Crystal record: KNa2BiO4 (I-42m)

This crystal was modelled from KNa2AsO4 (I-42m; itself a constructed crystal) by replacing As by Bi.

How was it computed?
r2SCAN: meta-GGA DFT (VASP), gave the structure
HSE06: hybrid DFT (VASP), relaxed for itself
PBEsol: plane-wave DFT (VASP), relaxed for itself

Computing times, on virtual CPUs of a shared Intel Xeon server
Method | k-points | One run
r2SCAN (VASP) | 6×6×6 | 2.9 min on 1 CPU
PBEsol (VASP) | 6×6×6 | 60 s on 1 CPU
HLE17 (VASP) | 6×6×6 | 5.2 min on 1 CPU
LAK (VASP) | 6×6×6 | 3.2 min on 2 CPUs
DD-RSH-CAM (VASP) | 3×3×3 | 9.4 min on 1 CPU
HSE06 (VASP) | 3×3×3 | 2.4 min on 8 CPUs
One run is the wall time to compute the 8-atom cell from scratch, at fixed geometry with those k-points, plus any analysis of its bands, orbitals and charges, which differs between methods. One run of DD-RSH-CAM (VASP) leaves out the run for its permittivity. Semilocal runs correct the energies, forces and stresses of HSE06 (VASP) for a coarse k-mesh, and a single run's time leaves them out.

Spin-orbit coupling is left out of the properties listed below, though the crystal holds Bi. The HSE06 k-mesh is coarse, which can put its gap about 0.05 eV off.

Where are the atoms?
The crystal is tetragonal (I-42m). Its primitive cell in POSCAR format:
KNa2BiO4
1.0
-2.994 2.994 3.748
2.994 -2.994 3.748
2.994 2.994 -3.748
O Na K Bi
4 2 1 1
Direct
0.55 0.55 0.3962
0.45 0.8462 0
0.1538 0.1538 0.6038
0.8462 0.45 0
0.75 0.25 0.5
0.25 0.75 0.5
0 0 0
0.5 0.5 0

What does the calculation predict?
Property | Method and value
Band gap (eV) | r2SCAN gives 2.06, HSE06 gives 3.25, PBEsol gives 1.58
Formation energy (eV/atom) | r2SCAN gives −1.460, HSE06 gives −1.309, PBEsol gives −1.347
Volume per atom (Å³) | r2SCAN gives 16.80, HSE06 gives 17.34, PBEsol gives 17.00
Mean static permittivity | PBEsol gives 8.4
Bulk modulus (GPa) | PBEsol gives 35
Harmonic-mean electron mass (m_e) | r2SCAN gives 0.571, HSE06 gives 0.557, PBEsol gives 0.509

In r2SCAN the gap is direct; the valence edge is mainly O p; the conduction edge is mainly O p. HLE17 in the program VASP disagrees on the harmonic-mean electron mass, giving 0.919 m_e. The hybrid DD-RSH-CAM in the program VASP disagrees on the band gap, giving 4.88 eV.

What is known of its stability?
At 0 K, r2SCAN finds a vibration that is very soft or unstable.